Relaxed structures from a DFT study of a Si dangling bond (backed by three N) near the interface of Si3N4 on the polar faces of GaN

They can include metastable forms and reference structures, such as a clean host or a free molecule. Learned potentials proposed many of the starting structures, and made any amorphous part.

A periodic cell (Ga150H41N292Si100, net moment 1 μB), relaxed in HSE06:
583
Lattice="11.0371 11.4701 0 -11.9201 11.4701 0 -0.2932 -0.2245 23.9293" pbc="T T T"
H -4.231 10.299 0.024
H 7.25 10.297 0.024
N -1.758 12.702 0.444
N 9.72 12.702 0.444
N 0.031 6.63 0.538
N -0.408 18.1 0.541
N -2.294 4.406 0.683
N -2.736 15.876 0.683
N 0.763 3.567 0.833
N 2.167 8.858 0.838
N -0.939 9.636 0.791
N -7.173 11.088 0.775
N 4.305 11.088 0.775
N -4.925 13.436 0.817
N 6.553 13.436 0.817
N -8.08 14.185 0.836
N 3.398 14.184 0.836
N 0.322 15.037 0.832
N -5.787 16.451 0.761
N 5.691 16.451 0.761
N 1.726 20.328 0.839
N -1.38 21.106 0.792
N 3.057 5.777 0.884
N -3.172 7.358 0.929
N -6.212 8.079 0.901
N 5.267 8.079 0.901
N -10.233 11.903 0.861
N 1.245 11.903 0.86
N 2.616 17.247 0.885
N -3.613 18.828 0.931
N -4.06 10.402 1.011
N 7.419 10.402 1.011
Ga -2.246 10.973 1.32
Ga 9.232 10.972 1.32
Ga -3.18 13.97 1.253
Ga 8.299 13.97 1.253
Ga 0.404 1.682 1.36
Ga -0.526 4.875 1.413
Ga 4.755 6.262 1.418
Ga 1.781 7.03 1.367
Ga -1.343 7.84 1.352
Ga 0.841 10.183 1.395
Ga -5.389 11.74 1.45
Ga 6.089 11.74 1.449
Ga -0.037 13.152 1.36
Ga -6.228 14.644 1.409
Ga 5.25 14.644 1.409
Ga -0.967 16.345 1.414
Ga 4.313 17.732 1.418
Ga 1.341 18.501 1.37
Ga -1.784 19.311 1.353
Ga 0.4 21.653 1.396
Ga 2.583 4.083 1.466
Ga -3.632 5.562 1.457
Ga -7.56 9.339 1.495
Ga 3.918 9.339 1.494
Ga -8.543 12.372 1.454
Ga 2.936 12.372 1.453
Ga 2.142 15.553 1.466
Ga -4.073 17.032 1.458
Ga -4.478 8.615 1.564
Ga 7 8.615 1.565
N 0.354 1.743 3.338
N -0.511 4.833 3.336
N -1.372 7.846 3.314
N -2.259 10.939 3.3
N 9.22 10.939 3.301
N -0.087 13.213 3.338
N -3.122 13.976 3.271
N 8.357 13.976 3.271
N -0.953 16.303 3.336
N -1.814 19.316 3.315
N 2.57 4 3.408
N -3.603 5.55 3.378
N 4.817 6.317 3.388
N 1.691 7.09 3.353
N -7.568 9.364 3.414
N 3.91 9.364 3.414
N 0.814 10.123 3.368
N -5.387 11.665 3.403
N 6.092 11.665 3.403
N -8.444 12.418 3.405
N 3.035 12.418 3.405
N -6.266 14.732 3.37
N 5.212 14.732 3.37
N 2.128 15.471 3.408
N -4.044 17.02 3.379
N 4.375 17.787 3.388
N 1.25 18.56 3.355
N 0.373 21.593 3.368
N -4.475 8.613 3.467
N 7.003 8.613 3.468
Ga 0.802 3.51 3.998
Ga -2.267 4.268 3.981
Ga 3.024 5.806 3.98
Ga -0.052 6.601 4.017
Ga -3.127 7.334 4.018
Ga 2.122 8.861 4.023
Ga -0.949 9.647 3.979
Ga -4.022 10.428 4.009
Ga 7.456 10.428 4.01
Ga -10.237 11.922 3.985
Ga 1.241 11.922 3.985
Ga -1.828 12.708 3.993
Ga 9.65 12.708 3.993
Ga -4.907 13.466 3.956
Ga 6.571 13.466 3.956
Ga -8.019 14.204 4.028
Ga 3.46 14.204 4.029
Ga 0.361 14.98 3.998
Ga -2.708 15.738 3.982
Ga -5.817 16.5 4.021
Ga 5.662 16.5 4.021
Ga 2.583 17.276 3.98
Ga -0.493 18.071 4.018
Ga -3.568 18.804 4.019
Ga 1.681 20.332 4.024
Ga -1.39 21.117 3.979
Ga -6.249 8.083 4.06
Ga 5.229 8.083 4.06
Ga -7.134 11.157 4.058
Ga 4.345 11.157 4.057
N -2.263 4.274 5.933
N 3.022 5.804 5.946
N -0.951 9.646 5.938
N -4.912 13.456 5.93
N 6.566 13.456 5.93
N -2.705 15.744 5.934
N 2.581 17.274 5.947
N -1.392 21.116 5.939
N -1.386 1.223 5.957
N 0.809 3.51 5.954
N -0.066 6.581 5.964
N -3.135 7.343 5.96
N -6.251 8.094 5.994
N 5.227 8.094 5.993
N -9.348 8.874 5.972
N 2.131 8.874 5.972
N -4.024 10.413 5.961
N 7.455 10.413 5.961
N -7.135 11.158 6.001
N 4.343 11.158 6.001
N -10.232 11.927 5.96
N 1.247 11.927 5.96
N -1.827 12.692 5.957
N -8.018 14.212 5.979
N 3.461 14.212 5.979
N 0.367 14.98 5.954
N -5.804 16.502 5.963
N 5.674 16.502 5.963
N -0.508 18.051 5.964
N -3.577 18.813 5.96
Ga 0.38 1.731 6.622
Ga -2.716 2.492 6.585
Ga 2.577 4.023 6.598
Ga -0.499 4.788 6.591
Ga -3.594 5.552 6.565
Ga 4.784 6.298 6.599
Ga 1.712 7.083 6.594
Ga -1.376 7.876 6.603
Ga -4.474 8.623 6.578
Ga 7.004 8.624 6.578
Ga -7.584 9.37 6.614
Ga 3.895 9.37 6.613
Ga -10.67 10.15 6.619
Ga 0.809 10.15 6.619
Ga -2.263 10.91 6.611
Ga 9.216 10.911 6.611
Ga -5.36 11.678 6.599
Ga 6.119 11.678 6.599
Ga -8.474 12.434 6.621
Ga 3.005 12.434 6.621
Ga -0.061 13.201 6.622
Ga -3.157 13.962 6.585
Ga -6.246 14.712 6.591
Ga 5.232 14.712 6.591
Ga 2.136 15.493 6.599
Ga -0.941 16.258 6.592
Ga -4.036 17.022 6.565
Ga 4.342 17.768 6.6
Ga 1.271 18.554 6.594
Ga -1.817 19.347 6.603
N -2.72 2.496 8.538
N -0.487 4.79 8.543
N -3.599 5.564 8.503
N -6.691 6.287 8.547
N 4.788 6.287 8.547
N 1.717 7.086 8.536
N -4.482 8.626 8.523
N 6.996 8.626 8.522
N -3.162 13.966 8.538
N -6.253 14.706 8.543
N 5.226 14.706 8.543
N -0.929 16.26 8.543
N -4.04 17.034 8.502
N 1.275 18.557 8.536
N 0.388 1.727 8.595
N 2.577 4.018 8.557
N -1.37 7.902 8.552
N -7.586 9.355 8.553
N 3.892 9.355 8.553
N -10.663 10.146 8.591
N 0.816 10.146 8.591
N -2.265 10.908 8.572
N 9.214 10.908 8.572
N -5.372 11.663 8.561
N 6.107 11.664 8.561
N -8.474 12.435 8.577
N 3.005 12.435 8.577
N -0.053 13.197 8.595
N 2.136 15.488 8.557
N -1.812 19.373 8.552
Ga -2.274 4.299 9.129
Ga -0.054 6.599 9.14
Ga -3.145 7.353 9.122
Ga -6.245 8.08 9.142
Ga 5.234 8.08 9.141
Ga -2.715 15.769 9.128
Ga -0.496 18.069 9.139
Ga -3.586 18.823 9.122
Ga -1.392 1.227 9.193
Ga 0.834 3.513 9.239
Ga -5.351 5.015 9.158
Ga 3.013 5.799 9.199
Ga -9.345 8.857 9.221
Ga 2.133 8.857 9.221
Ga -4.036 10.396 9.19
Ga 7.443 10.396 9.19
Ga -7.159 11.139 9.177
Ga 4.319 11.139 9.177
Ga -1.834 12.697 9.193
Ga -4.927 13.448 9.188
Ga 6.551 13.448 9.188
Ga -8.023 14.219 9.214
Ga 3.456 14.219 9.215
Ga 0.392 14.984 9.239
Ga -5.792 16.486 9.157
Ga 2.572 17.269 9.2
Ga -0.933 9.677 9.284
Ga -10.214 11.911 9.28
Ga 1.265 11.911 9.28
Ga -1.374 21.148 9.284
N -3.135 7.374 11.037
N -3.576 18.844 11.037
N -1.415 1.241 11.134
N -2.279 4.337 11.054
N -5.336 4.98 11.109
N 3.006 5.801 11.146
N -0.06 6.632 11.059
N -6.232 8.042 11.079
N 5.246 8.042 11.078
N -7.198 11.088 11.113
N 4.281 11.088 11.114
N -1.857 12.711 11.133
N -2.721 15.807 11.053
N -5.778 16.45 11.108
N 2.564 17.271 11.146
N -0.501 18.102 11.059
N 0.83 3.527 11.235
N -9.333 8.83 11.179
N 2.145 8.83 11.179
N -4.049 10.391 11.16
N 7.429 10.391 11.16
N -4.927 13.429 11.156
N 6.552 13.429 11.156
N -8.024 14.225 11.17
N 3.455 14.224 11.171
N 0.388 14.997 11.235
N -0.925 9.739 11.318
N -10.203 11.894 11.26
N 1.276 11.894 11.259
N -1.367 21.209 11.317
Ga -2.704 2.561 11.698
Ga -0.517 4.864 11.653
Ga -3.606 5.619 11.716
Ga -6.68 6.246 11.708
Ga 4.798 6.246 11.707
Ga -1.388 7.893 11.733
Ga -4.48 8.582 11.706
Ga 6.998 8.582 11.705
Ga -7.548 9.276 11.748
Ga 3.931 9.276 11.748
Ga -5.444 11.625 11.717
Ga 6.035 11.625 11.718
Ga -3.146 14.031 11.697
Ga -0.959 16.335 11.652
Ga -4.048 17.089 11.715
Ga -1.83 19.363 11.732
Ga 0.354 1.71 11.844
Ga 1.674 7.049 11.817
Ga -0.088 13.18 11.844
Ga -6.254 14.684 11.774
Ga 5.225 14.684 11.774
Ga 1.233 18.52 11.817
Ga 2.606 4.05 11.922
Ga -2.351 10.999 11.862
Ga 9.128 10.998 11.862
Ga -8.43 12.429 11.859
Ga 3.048 12.429 11.859
Ga 2.164 15.52 11.922
Ga -10.55 10.102 12.006
Ga 0.929 10.102 12.006
H 0.214 1.518 13.388
H -8.177 12.58 13.443
H 3.3 12.579 13.443
H -0.229 12.989 13.388
N -2.973 14.417 13.549
N -2.532 2.946 13.55
N -0.681 5.193 13.587
N -3.393 5.767 13.632
N -6.462 6.088 13.604
N 5.016 6.087 13.603
N -1.486 7.809 13.63
N -4.498 8.268 13.595
N 6.98 8.269 13.594
N -5.812 11.478 13.552
N 5.667 11.478 13.553
N -1.123 16.664 13.586
N -3.835 17.238 13.63
N -1.928 19.279 13.629
N 1.396 7.127 13.74
N -7.423 8.668 13.742
N 4.056 8.668 13.742
N 0.954 18.597 13.74
N 2.949 4.271 13.8
N 2.507 15.742 13.801
N -2.894 11.466 13.939
N 8.585 11.465 13.94
N -6.344 14.593 13.872
N 5.134 14.593 13.873
H -0.015 4.53 14.009
N -9.914 9.81 13.96
N 1.566 9.81 13.961
H -0.457 16.001 14.008
Si -2.322 4.567 14.078
H -7.215 9.601 14.126
H 4.265 9.601 14.126
H -5.375 14.846 14.091
H 6.104 14.847 14.092
Si -2.765 16.037 14.077
Si -3.522 18.878 14.149
Si -3.08 7.407 14.151
Si -5.986 7.597 14.194
Si 5.494 7.596 14.194
Si -0.222 6.83 14.264
Si -0.664 18.301 14.264
Si -7.369 16.107 14.36
Si 4.11 16.107 14.361
H 0.456 2.652 14.464
Si 2.381 8.332 14.482
H -2.156 10.972 14.487
H 9.323 10.971 14.488
H 0.015 14.122 14.464
Si 1.939 19.803 14.481
Si -4.518 11.178 14.623
Si 6.961 11.176 14.624
Si -6.312 12.803 14.585
Si 5.168 12.802 14.587
Si -3.079 13.184 14.713
Si 8.4 13.182 14.714
N 0.557 3.395 15.158
N 0.115 14.865 15.158
Si 2.178 3.907 15.272
Si -10.579 10.593 15.256
Si 0.9 10.593 15.256
N -4.658 12.842 15.287
N 6.822 12.84 15.289
Si 1.736 15.377 15.273
N -10.394 12.269 15.511
N 1.085 12.269 15.51
N -2.27 4.319 15.744
N -0.802 10.644 15.679
N -2.713 15.789 15.742
N -1.244 22.114 15.679
N -8.551 14.207 15.848
N 2.926 14.208 15.849
N -1.372 1.833 15.908
N -5.787 7.642 15.905
N 5.694 7.638 15.905
N -3.012 7.85 15.857
N -4.89 10.17 15.926
N 6.589 10.168 15.927
N -7.259 11.932 15.904
N 4.22 11.933 15.905
N -1.814 13.304 15.906
N -3.453 19.322 15.854
N -0.392 6.78 16.014
N -0.835 18.251 16.014
N -7.219 16.296 16.09
N 4.258 16.296 16.092
Si -0.861 3.456 16.172
N -8.674 8.037 16.171
N 2.806 8.037 16.171
Si -1.304 14.927 16.169
Si -0.094 0.801 16.282
Si -0.536 12.271 16.281
Si -8.895 12.645 16.28
Si 2.584 12.645 16.281
H -2.431 5.106 16.357
N 1.949 5.25 16.404
Si -4.443 8.583 16.437
Si 7.036 8.579 16.437
H -2.883 16.572 16.358
N 1.505 16.72 16.406
Si -1.674 7.578 16.898
Si -7.102 7.924 16.9
Si 4.379 7.922 16.9
N -10.189 10.022 16.895
N 1.29 10.023 16.896
Si -6.206 10.862 16.918
Si 5.274 10.861 16.918
Si -2.117 19.05 16.896
Si -7.387 14.806 16.984
Si 4.09 14.806 16.985
H -5.51 13.513 17.064
H 5.97 13.515 17.065
Si 3.444 5.389 17.204
Si 0.492 5.747 17.154
Si 3.001 16.86 17.206
Si 0.048 17.218 17.154
Si -0.362 10.195 17.299
Si -0.803 21.664 17.299
N -7.233 9.573 17.522
N 4.247 9.572 17.522
N -0.41 4.21 17.613
Si -8.967 9.159 17.597
Si 2.513 9.159 17.597
N -0.855 15.682 17.611
N -6.235 13.817 17.718
N 5.244 13.818 17.719
H -4.668 6.048 17.844
N -1.176 8.911 17.935
N -9.329 12.823 17.926
N 2.15 12.823 17.926
N -1.617 20.38 17.936
N -0.141 0.31 18.003
N -0.585 11.783 18.003
N -2.078 6.428 18.091
N 4.063 6.694 18.1
N -2.528 17.902 18.088
N 3.62 18.165 18.101
N 3.5 3.999 18.205
N -4.396 8.765 18.151
N 7.086 8.762 18.151
N -5.076 11.586 18.174
N 6.404 11.585 18.174
N 3.057 15.469 18.205
H -9.876 12.082 18.336
H 1.606 12.082 18.338
N 0.603 6.745 18.586
N 0.156 18.212 18.588
H -3.186 13.61 18.678
H 8.3 13.611 18.681
Si -3.548 5.989 18.799
Si -4.008 17.479 18.804
Si -4.111 10.358 18.876
Si 7.369 10.356 18.878
Si -9.243 14.194 18.94
Si 2.235 14.195 18.941
Si -1.863 15.36 19.043
N -1.825 2.206 19.12
Si -1.415 3.888 19.051
N -2.274 13.679 19.117
Si -6.019 12.745 19.151
Si 5.461 12.743 19.152
N -3.121 4.424 19.34
N -9.369 8.842 19.331
N 2.111 8.842 19.331
N -3.573 15.904 19.33
Si -1.11 0.682 19.42
Si -0.91 6.511 19.375
Si -1.555 12.154 19.417
Si -1.36 17.979 19.376
N -2.501 10.671 19.495
N 8.979 10.67 19.497
Si -1.37 9.295 19.635
Si -1.811 20.765 19.636
Si -4.976 8.121 19.716
Si 6.504 8.113 19.713
Si 4.277 6.275 19.819
Si 3.834 17.744 19.822
Si 1.604 7.262 19.934
Si 1.159 18.732 19.935
N 1.306 3.027 19.968
N -6.939 11.399 19.953
N 4.54 11.398 19.953
N 0.862 14.498 19.966
N -0.545 4.975 20.076
N -8.099 13.756 20.119
N 3.378 13.757 20.121
N -0.997 16.443 20.075
N -3.98 6.857 20.248
N -6.495 16.371 20.178
N 4.985 16.37 20.177
N 2.565 5.858 20.268
N -1.582 7.772 20.316
N -6.582 7.922 20.267
N 4.896 7.921 20.265
N -4.837 9.75 20.315
N 6.643 9.745 20.315
N 2.12 17.328 20.266
N -4.42 18.332 20.277
N -2.023 19.242 20.318
Si -4.367 4.043 20.437
N 5.958 13.947 20.362
N -5.52 13.951 20.36
Si -4.815 15.52 20.435
N -9.778 11.786 20.504
N 1.7 11.786 20.503
Si 1.129 4.655 20.611
N -0.024 9.888 20.582
Si -9.758 10.06 20.573
Si 1.721 10.06 20.572
Si 0.681 16.125 20.609
N -0.466 21.358 20.584
Si -6.693 9.737 20.799
Si 4.787 9.735 20.798
Si -8.145 12.195 20.8
Si 3.334 12.195 20.8
Si -7.023 14.829 20.757
Si 4.456 14.83 20.757
N -0.485 0.933 21.137
Si 1.135 1.598 21.052
H -0.381 10.701 21.097
N -0.929 12.405 21.135
Si 0.692 13.069 21.051
H -0.823 22.17 21.101
Si -2.786 7.37 21.468
N 0.696 7.359 21.546
H 0.15 8.218 21.496
Si -3.217 18.848 21.483
N 0.255 18.829 21.549
H -0.29 19.689 21.499
N -8.335 9.885 21.665
N 3.144 9.885 21.664
Si -4.214 10.088 21.913
Si 7.266 10.092 21.912
N 7.93 11.75 22.149
N -4.114 4.298 22.174
N -3.548 11.745 22.151
N -4.554 15.771 22.172
N 0.775 4.827 22.32
N -3.278 8.738 22.321
N 8.213 8.752 22.329
N 0.332 16.296 22.318
N -1.933 6.023 22.36
N -5.945 10.144 22.398
N 5.535 10.144 22.397
N -7.4 15.098 22.414
N 4.078 15.098 22.414
N -2.37 17.496 22.366
Si -1.669 1.255 22.505
N 1.678 2.299 22.537
N -1.355 3.029 22.525
H -4.35 12.288 22.486
H 7.127 12.295 22.477
N -7.845 12.404 22.475
N 3.634 12.404 22.475
Si -2.111 12.725 22.504
N 1.235 13.769 22.536
N -1.798 14.5 22.525
H -5.989 6.113 22.563
H 5.488 6.113 22.563
Si -0.167 6.231 22.641
Si -0.605 17.702 22.646
Si -2.508 4.393 22.837
Si -2.949 15.864 22.838
Si -6.132 16.187 22.94
Si 5.346 16.186 22.94
Si 0.381 3.35 23.041
Si -7.423 10.825 22.954
Si 4.057 10.824 22.954
Si -8.491 13.871 23.045
Si 2.987 13.871 23.044
Si -0.061 14.819 23.04
H 1.929 8.636 23.748
H -1.301 9.396 23.702
H 1.488 20.105 23.748
H -1.746 20.866 23.703
H -3.515 7.292 23.85
H -6.465 7.908 23.812
H 5.014 7.908 23.813
H -3.957 18.761 23.852
